Relaxed crystal structures

WGeAs (C2/m), relaxed in r2SCAN:
{"group": "C2/m", "cell": {"a": 9.225, "b": 3.304, "c": 7.683, "beta": 120.16}, "sites": [["W", "4i", 0.1542, 0, 0.2008], ["Ge", "4i", 0.3944, 0, 0.1], ["As", "4i", 0.1438, 0, 0.5348]]}

WCrB (Pnma), relaxed in r2SCAN:
{"group": "Pnma", "cell": {"a": 5.895, "b": 3.054, "c": 7.112}, "sites": [["W", "4c", 0.0313, 0.25, 0.1712], ["Cr", "4c", 0.1393, 0.25, 0.5565], ["B", "4c", 0.2637, 0.25, 0.8582]]}

TaWSi (Pnma), relaxed in r2SCAN:
{"group": "Pnma", "cell": {"a": 6.755, "b": 3.398, "c": 8.045}, "sites": [["Ta", "4c", 0.0378, 0.25, 0.162], ["W", "4c", 0.1401, 0.25, 0.5618], ["Si", "4c", 0.2565, 0.25, 0.8572]]}

ZrNbW (Imma), relaxed in r2SCAN:
{"group": "Imma", "cell": {"a": 5.411, "b": 5.528, "c": 7.735}, "sites": [["Zr", "4e", 0, 0.25, 0.6236], ["Nb", "4a", 0, 0, 0], ["W", "4c", 0.25, 0.25, 0.25]]}

Hf9W4Ni (P63/mmc), relaxed in r2SCAN:
{"group": "P6_3/mmc", "cell": {"a": 8.684, "c": 8.437}, "sites": [["Hf", "6h", 0.542, 0.084, 0.25], ["Hf", "12k", 0.2, 0.4, 0.0588], ["W", "2a", 0, 0, 0], ["W", "6h", 0.8886, 0.7772, 0.25], ["Ni", "2c", "1/3", "2/3", 0.25]]}
